Relaxed structures: Cmcm Sr2Ta2O7(010) on Fdd2 Au2O3(110)

3 cells of Sr2Ta2O7(010) on 2 of Au2O3(110), with [100] along [001]; the film is strained by −2.6% and −2.7% in the plane and +2.3% along its normal. The learned potential PET-MAD placed the film on the substrate, for up to three pairs of terminations. DFT then relaxed up to 6 Å on each side of the interface, with the rest of the substrate held and the rest of the film rigid, and the same atoms of each slab alone.

The strained slab of Cmcm Sr2Ta2O7(010) alone (84 O, 24 Sr and 24 Ta atoms), relaxed in r2SCAN+rVV10:
132
Lattice="3.8468 0 0 0 16.63 0 0 0 38.4" pbc="T T F"
O 3.811 0.018 6.541
O 3.811 5.56 6.539
O 3.811 11.104 6.54
O 3.811 2.757 6.735
O 3.811 8.301 6.734
O 3.811 13.844 6.733
Sr 1.888 1.366 7.109
Sr 1.888 6.909 7.102
Sr 1.888 12.453 7.105
Ta 3.811 4.235 7.789
Ta 3.811 9.778 7.789
Ta 3.811 15.321 7.789
O 1.888 4.333 8.192
O 1.888 9.876 8.192
O 1.888 15.418 8.192
O 3.812 0.228 9.445
O 3.812 5.771 9.445
O 3.812 11.314 9.445
O 3.811 3.065 9.608
O 3.811 8.608 9.609
O 3.811 14.152 9.609
Ta 3.811 1.571 10.77
Sr 1.888 4.35 10.814
Ta 3.811 7.114 10.77
Sr 1.888 9.893 10.814
Ta 3.811 12.657 10.77
Sr 1.888 15.437 10.814
O 1.888 1.552 11.013
O 1.888 7.096 11.014
O 1.888 12.639 11.013
O 3.81 0.193 12.292
O 3.813 2.96 12.287
O 3.81 5.736 12.292
O 3.813 8.503 12.287
O 3.81 11.279 12.292
O 3.813 14.047 12.287
O 1.888 4.345 13.555
O 1.888 9.888 13.555
O 1.888 15.431 13.555
Sr 1.888 1.573 13.751
Ta 3.812 4.346 13.813
Sr 1.888 7.117 13.751
Ta 3.812 9.889 13.813
Sr 1.888 12.66 13.751
Ta 3.812 15.432 13.813
O 3.812 0.233 15.047
O 3.81 2.915 15.046
O 3.812 5.776 15.047
O 3.81 8.458 15.046
O 3.812 11.32 15.047
O 3.81 14.001 15.046
O 1.888 1.575 16.392
O 1.888 7.118 16.392
O 1.888 12.662 16.392
Ta 3.811 1.574 16.71
Ta 3.811 7.117 16.71
Ta 3.811 12.66 16.71
O 3.811 0.253 18.021
O 3.812 2.892 18.024
O 3.811 5.797 18.021
O 3.812 8.436 18.024
O 3.811 11.34 18.021
O 3.812 13.979 18.024
Sr 1.888 4.344 18.278
Sr 1.888 9.888 18.278
Sr 1.888 15.431 18.278
Sr 3.811 1.572 20.2
Sr 3.811 7.116 20.2
Sr 3.811 12.659 20.2
O 1.887 0.119 20.456
O 1.888 3.024 20.462
O 1.887 5.663 20.456
O 1.888 8.568 20.462
O 1.887 11.206 20.456
O 1.888 14.111 20.462
Ta 1.888 4.346 21.771
Ta 1.888 9.889 21.771
Ta 1.888 15.432 21.771
O 3.811 4.348 22.09
O 3.811 9.891 22.09
O 3.811 15.434 22.09
O 1.889 0.143 23.437
O 1.887 3.006 23.437
O 1.889 5.686 23.437
O 1.887 8.549 23.437
O 1.889 11.229 23.437
O 1.887 14.093 23.437
Ta 1.888 1.574 24.67
Sr 3.811 4.346 24.73
Ta 1.888 7.118 24.67
Sr 3.811 9.889 24.73
Ta 1.888 12.661 24.67
Sr 3.811 15.432 24.73
O 3.811 1.573 24.927
O 3.811 7.117 24.927
O 3.811 12.66 24.927
O 1.886 0.193 26.198
O 1.889 2.96 26.193
O 1.886 5.736 26.198
O 1.889 8.503 26.193
O 1.886 11.279 26.198
O 1.889 14.047 26.193
O 3.811 4.345 27.462
O 3.811 9.888 27.462
O 3.811 15.431 27.462
Sr 3.812 1.576 27.672
Ta 1.889 4.347 27.711
Sr 3.812 7.119 27.672
Ta 1.889 9.891 27.711
Sr 3.812 12.662 27.672
Ta 1.889 15.434 27.711
O 1.888 0.223 28.957
O 1.886 2.934 28.964
O 1.888 5.766 28.957
O 1.886 8.478 28.964
O 1.888 11.31 28.957
O 1.886 14.021 28.964
O 3.811 1.575 30.305
O 3.811 7.118 30.305
O 3.811 12.661 30.305
Ta 1.888 1.57 30.709
Ta 1.888 7.113 30.709
Ta 1.888 12.657 30.709
Sr 3.81 4.337 31.291
Sr 3.81 9.88 31.291
Sr 3.81 15.423 31.291
O 1.887 0.151 31.844
O 1.887 5.695 31.844
O 1.887 11.238 31.844
O 1.887 2.98 31.855
O 1.887 8.523 31.855
O 1.887 14.066 31.855
